Relaxed point defects in HgCd3O4 (Pmn21)

Each is one defect in a periodic cell, named by the atoms that it adds and removes. Nearby atoms may have rearranged, and its site needn't be the most stable one. Unless it was free, the lattice is the bulk crystal's, which may come from another functional.

One O vacancy (Cd24Hg8O31), relaxed in r2SCAN:
63
Lattice="7.3603 6.3703 -5.66 7.3603 6.3703 5.66 14.7207 0 -22.6402" pbc="T T T"
Cd 23.855 8.446 -25.382
Hg 22.081 7.445 -23.327
O 18.379 5.311 -22.076
O 23.858 8.454 -22.15
O 16.584 2.121 -21.909
Cd 20.278 8.458 -19.946
Cd 23.884 8.458 -19.946
Hg 18.384 5.306 -19.739
O 16.492 4.199 -19.2
O 22.081 7.429 -19.25
O 18.425 7.516 -19.205
O 23.868 10.538 -19.196
Cd 16.551 4.231 -16.967
Cd 18.414 7.447 -16.975
Hg 22.081 7.447 -17.014
Cd 23.931 10.578 -16.966
O 12.944 2.084 -16.49
O 18.385 5.318 -16.452
O 14.721 5.267 -16.341
O 20.218 8.492 -16.249
Cd 14.721 5.317 -14.112
Hg 18.359 5.299 -14.117
Cd 20.307 8.446 -14.062
O 14.721 7.441 -13.605
O 12.934 4.167 -13.536
O 18.412 7.493 -13.538
O 20.31 10.569 -13.54
Cd 12.871 4.208 -11.306
Cd 18.414 7.426 -11.305
Hg 14.721 7.452 -11.266
Cd 20.251 10.601 -11.307
O 11.063 5.311 -10.756
O 9.256 2.187 -10.71
O 14.721 5.248 -10.735
O 16.62 8.541 -10.702
Cd 9.2 2.146 -8.48
Cd 14.721 5.34 -8.51
Cd 16.557 8.524 -8.472
Hg 18.442 11.669 -8.457
Hg 11.057 5.306 -8.419
O 9.124 4.259 -7.872
O 14.721 7.446 -7.94
O 11.016 7.516 -7.885
O 16.502 10.643 -7.883
Cd 11.027 7.447 -5.655
Cd 16.559 10.671 -5.652
Cd 9.185 4.286 -5.644
Hg 14.721 7.449 -5.598
O 11.056 5.318 -5.132
O 5.461 2.171 -5.042
O 12.825 8.557 -5.05
O 7.36 5.296 -4.935
Cd 5.524 2.154 -2.812
Cd 12.881 8.517 -2.82
Cd 7.36 5.426 -2.748
O 5.579 4.273 -2.223
O 11.03 7.493 -2.218
O 12.957 10.629 -2.212
Cd 5.522 4.301 0.008
Cd 11.027 7.426 0.015
Cd 12.896 10.656 0.016
O 7.36 5.396 0.5
Cd 7.36 5.353 2.704
